Relaxed structures from a DFT study of a free-standing (-201) film of 6 cation layers cut from β (C2/m) Ga2O3; indexed on a 12.2 × 3.0 × 5.8 Å cell, 2×1 cell, with 2 × (O replaced by NH) on each face per 45 Å² cell

They can include metastable forms, forms that only their symmetry keeps from distorting, and reference structures, such as a clean host or a free molecule. Many lattices were held, and may come from another functional. Learned potentials proposed many of the starting structures, and made any amorphous part.

A film (24 Ga, 4 H, 4 N and 32 O atoms), relaxed in r2SCAN+rVV10:
64
Lattice="6.0842 0 0 1.521 7.3714 0 0 0 28.8" pbc="T T F"
H 6.113 6.528 7.003
H 4.558 2.918 7.788
N 6.092 6.076 7.909
O 3.032 6.055 7.95
Ga 1.528 5.202 8.501
Ga 4.554 5.217 8.488
O 3.031 0.996 8.679
O 6.091 1.006 8.677
N 4.551 3.381 8.697
O 1.525 3.436 8.814
Ga 1.515 0.117 9.375
Ga 4.565 0.117 9.387
Ga 3.037 2.596 9.69
Ga 6.083 2.606 9.683
O 1.527 6.265 10.245
O 4.561 6.253 10.23
O 1.52 1.589 10.769
O 4.562 1.558 10.783
O 3.054 4.007 11.046
O 6.073 4.015 11.035
Ga 1.523 4.903 11.522
Ga 4.562 4.926 11.543
Ga 1.52 1.504 12.6
Ga 4.563 1.499 12.609
O 3.041 2.332 13.249
O 6.084 2.336 13.25
O 6.082 7.147 13.282
O 3.044 7.151 13.275
O 1.52 4.798 13.387
O 4.565 4.8 13.399
Ga 3.044 3.842 14.433
Ga 6.087 3.845 14.442
Ga 1.52 6.543 14.356
Ga 4.563 6.547 14.364
O 3.039 5.588 15.398
O 6.084 5.59 15.411
O 3.042 0.685 15.55
O 6.084 0.681 15.549
O 1.524 3.243 15.517
O 4.563 3.237 15.523
Ga 1.52 1.519 16.19
Ga 4.564 1.512 16.198
Ga 3.035 5.459 17.254
Ga 6.075 5.479 17.275
O 1.524 6.369 17.762
O 4.544 6.377 17.751
O 4.558 1.425 18.03
O 1.516 1.457 18.016
O 3.036 4.133 18.568
O 6.071 4.119 18.554
Ga 3.038 0.416 19.106
Ga 6.076 0.407 19.114
Ga 1.511 2.895 19.414
Ga 4.561 2.897 19.424
O 6.071 6.949 19.983
O 3.046 2.017 20.119
O 6.069 2.006 20.122
N 3.045 7.004 20.1
Ga 3.043 5.168 20.308
Ga 6.069 5.183 20.297
O 4.565 4.331 20.848
N 1.505 4.309 20.89
H 1.518 0.095 21.008
H 1.485 3.86 21.797

A film (24 Ga, 4 H, 4 N and 32 O atoms), relaxed in r2SCAN+rVV10:
64
Lattice="6.0842 0 0 1.521 7.3714 0 0 0 28.8" pbc="T T F"
H 3.015 6.469 6.996
H 6.056 6.469 6.996
N 3.015 6.049 7.917
N 6.057 6.049 7.916
Ga 1.494 5.183 8.502
Ga 4.536 5.183 8.503
O 3.015 1.025 8.692
O 6.057 1.025 8.692
O 1.495 3.425 8.85
O 4.537 3.425 8.85
Ga 1.494 0.118 9.379
Ga 4.536 0.118 9.379
Ga 3.016 2.596 9.726
Ga 6.058 2.596 9.725
O 1.494 6.256 10.241
O 4.536 6.255 10.242
O 1.493 1.572 10.789
O 4.536 1.572 10.788
O 3.015 4.007 11.071
O 6.057 4.006 11.071
Ga 1.493 4.919 11.542
Ga 4.536 4.918 11.543
Ga 1.492 1.501 12.62
Ga 4.536 1.5 12.62
O 3.014 2.331 13.262
O 6.055 2.332 13.266
O 3.013 7.148 13.289
O 6.055 7.147 13.288
O 1.491 4.801 13.405
O 4.536 4.799 13.406
Ga 3.013 3.844 14.444
Ga 1.491 6.544 14.371
Ga 4.535 6.544 14.372
Ga 6.053 3.847 14.452
O 3.013 5.589 15.411
O 6.055 5.592 15.42
O 1.493 3.243 15.526
O 4.532 3.238 15.534
O 3.015 0.684 15.557
O 6.055 0.681 15.562
Ga 1.493 1.519 16.199
Ga 4.535 1.514 16.209
Ga 3.015 5.461 17.267
Ga 6.052 5.481 17.284
O 1.502 6.37 17.771
O 4.524 6.38 17.762
O 4.535 1.426 18.04
O 1.493 1.457 18.025
O 3.016 4.133 18.578
O 6.049 4.12 18.561
Ga 3.017 0.418 19.118
Ga 6.055 0.408 19.123
Ga 1.49 2.896 19.42
Ga 4.54 2.898 19.431
O 6.05 6.95 19.994
O 3.024 2.019 20.128
O 6.048 2.007 20.13
N 3.024 7.004 20.11
Ga 3.022 5.168 20.318
Ga 6.048 5.184 20.305
N 1.484 4.309 20.898
O 4.544 4.331 20.857
H 1.495 0.095 21.018
H 1.462 3.859 21.804

A film (24 Ga, 4 H, 4 N and 32 O atoms), relaxed in r2SCAN+rVV10:
64
Lattice="6.0842 0 0 1.521 7.3714 0 0 0 28" pbc="T T F"
H 3.073 6.518 6.984
H 1.518 2.907 7.772
O 6.075 6.044 7.93
N 3.051 6.066 7.89
Ga 1.513 5.207 8.467
Ga 4.571 5.191 8.483
O 3.049 0.996 8.661
O 6.074 0.985 8.663
N 1.51 3.371 8.679
O 4.568 3.426 8.797
Ga 1.523 0.106 9.372
Ga 4.558 0.106 9.356
Ga 3.042 2.596 9.668
Ga 6.079 2.587 9.673
O 1.52 6.242 10.21
O 4.569 6.254 10.227
O 1.521 1.549 10.765
O 4.563 1.58 10.751
O 3.033 4.007 11.02
O 6.097 3.997 11.029
Ga 1.521 4.917 11.524
Ga 4.567 4.895 11.508
Ga 1.523 1.496 12.59
Ga 4.565 1.501 12.583
O 3.044 2.331 13.23
O 6.086 2.328 13.234
O 3.043 7.143 13.262
O 6.088 7.147 13.255
O 1.524 4.797 13.381
O 4.566 4.793 13.372
Ga 1.523 6.544 14.341
Ga 4.566 6.541 14.335
Ga 3.047 3.838 14.424
Ga 6.088 3.837 14.424
O 3.047 5.585 15.388
O 6.086 5.587 15.386
O 3.047 0.674 15.532
O 6.089 0.674 15.536
O 1.525 3.232 15.5
O 4.567 3.233 15.501
Ga 1.527 1.509 16.18
Ga 4.567 1.509 16.18
Ga 3.045 5.472 17.244
Ga 6.086 5.472 17.244
O 1.524 6.368 17.759
O 4.566 6.369 17.759
O 1.525 1.439 18.004
O 4.566 1.439 18.005
O 3.045 4.121 18.531
O 6.086 4.121 18.531
Ga 3.046 0.411 19.115
Ga 6.088 0.41 19.114
Ga 1.524 2.897 19.388
Ga 4.565 2.897 19.388
O 3.045 2.036 20.103
O 6.087 2.036 20.102
N 3.045 6.997 20.105
N 6.088 6.997 20.105
Ga 3.044 5.157 20.27
Ga 6.086 5.157 20.27
O 1.523 4.309 20.807
O 4.565 4.309 20.807
H 1.524 0.083 21.016
H 4.567 0.083 21.016
